Relaxed structures: AgZnIn

One point defect at a time was put into AgZnIn: In-on-Zn antisite; Ag vacancy; In vacancy. The perfect cell has 27 atoms. Its lattice was held, and the atoms relaxed.

AgZnIn (P3m1), relaxed in r2SCAN:
{"group": "P3m1", "cell": {"a": 3.151, "c": 6.653}, "sites": [["Ag", "1a", 0, 0, 0.9863], ["In", "1c", "2/3", "1/3", 0.3393], ["Zn", "1b", "1/3", "2/3", 0.6881]]}

AgZnIn (P3m1), relaxed in PBEsol:
{"group": "P3m1", "cell": {"a": 3.117, "c": 6.608}, "sites": [["Ag", "1a", 0, 0, 0.9872], ["In", "1c", "2/3", "1/3", 0.3387], ["Zn", "1b", "1/3", "2/3", 0.6878]]}

A neutral In-on-Zn antisite in AgZnIn (P3m1), 27-atom cell, relaxed in r2SCAN:
{"group": "R3m", "cell": {"a": 9.454, "c": 19.96}, "sites": [["Ag", "9b", 0.2087, 0.4174, 0.4463], ["Ag", "9b", 0.219, 0.1095, 0.4483], ["Ag", "9b", 0.219, 0.438, 0.7837], ["In", "3a", 0, 0, 0.8768], ["In", "9b", 0.1088, 0.5544, 0.6678], ["In", "9b", 0.1095, 0.2191, 0.328], ["In", "9b", 0.1102, 0.2204, 0.6668], ["Zn", "3a", 0, 0, 0.2122], ["Zn", "3a", 0, 0, 0.5498], ["Zn", "18c", 0.0083, 0.3381, 0.2162]]}

A neutral In-on-Zn antisite in AgZnIn (P3m1), 27-atom cell, relaxed in PBEsol:
{"group": "R3m", "cell": {"a": 9.352, "c": 19.823}, "sites": [["Ag", "9b", 0.2091, 0.4182, 0.4461], ["Ag", "9b", 0.219, 0.4379, 0.7833], ["Ag", "9b", 0.219, 0.1095, 0.4481], ["In", "3a", 0, 0, 0.877], ["In", "9b", 0.1089, 0.5544, 0.6682], ["In", "9b", 0.1096, 0.2192, 0.3283], ["In", "9b", 0.1103, 0.2207, 0.6667], ["Zn", "3a", 0, 0, 0.2123], ["Zn", "3a", 0, 0, 0.5497], ["Zn", "18c", 0.0073, 0.337, 0.2162]]}

A neutral Ag vacancy in AgZnIn (P3m1), 27-atom cell, relaxed in r2SCAN:
{"group": "R3m", "cell": {"a": 9.454, "c": 19.96}, "sites": [["Ag", "3a", 0, 0, 0.0191], ["Ag", "3a", 0, 0, 0.3398], ["Ag", "18c", 0.0047, 0.3286, 0.0035], ["In", "9b", 0.2131, 0.1066, 0.5619], ["In", "9b", 0.2194, 0.1097, 0.8879], ["In", "9b", 0.221, 0.1105, 0.214], ["Zn", "9b", 0.069, 0.5345, 0.7753], ["Zn", "9b", 0.0904, 0.5452, 0.1043], ["Zn", "9b", 0.0939, 0.1878, 0.7593]]}

A neutral Ag vacancy in AgZnIn (P3m1), 27-atom cell, relaxed in PBEsol:
{"group": "R3m", "cell": {"a": 9.352, "c": 19.823}, "sites": [["Ag", "3a", 0, 0, 0.0109], ["Ag", "3a", 0, 0, 0.3367], ["Ag", "18c", 0.0018, 0.3406, 0.6712], ["In", "9b", 0.2156, 0.1078, 0.5613], ["In", "9b", 0.2215, 0.4431, 0.8832], ["In", "9b", 0.2216, 0.1108, 0.8869], ["Zn", "9b", 0.0931, 0.5466, 0.7744], ["Zn", "9b", 0.0951, 0.1903, 0.7603], ["Zn", "9b", 0.108, 0.554, 0.105]]}

A neutral In vacancy in AgZnIn (P3m1), 27-atom cell, relaxed in r2SCAN:
{"group": "R3m", "cell": {"a": 9.454, "c": 19.96}, "sites": [["Ag", "9b", 0.1062, 0.2124, 0.896], ["Ag", "9b", 0.1064, 0.2128, 0.5539], ["Ag", "9b", 0.1074, 0.2148, 0.2297], ["In", "3a", 0, 0, 0.4331], ["In", "3a", 0, 0, 0.7766], ["In", "18c", 0.0126, 0.3455, 0.7775], ["Zn", "9b", 0.2057, 0.4115, 0.6587], ["Zn", "9b", 0.2117, 0.1058, 0.6595], ["Zn", "9b", 0.2127, 0.4255, 0.9941]]}

A neutral In vacancy in AgZnIn (P3m1), 27-atom cell, relaxed in PBEsol:
{"group": "R3m", "cell": {"a": 9.352, "c": 19.823}, "sites": [["Ag", "9b", 0.1102, 0.2205, 0.2275], ["Ag", "9b", 0.1106, 0.5553, 0.5605], ["Ag", "9b", 0.1108, 0.2216, 0.5574], ["In", "3a", 0, 0, 0.4409], ["In", "3a", 0, 0, 0.7772], ["In", "18c", 0.0115, 0.3449, 0.7758], ["Zn", "9b", 0.2162, 0.1081, 0.6602], ["Zn", "9b", 0.2192, 0.4383, 0.6598], ["Zn", "9b", 0.2216, 0.4431, 0.9935]]}
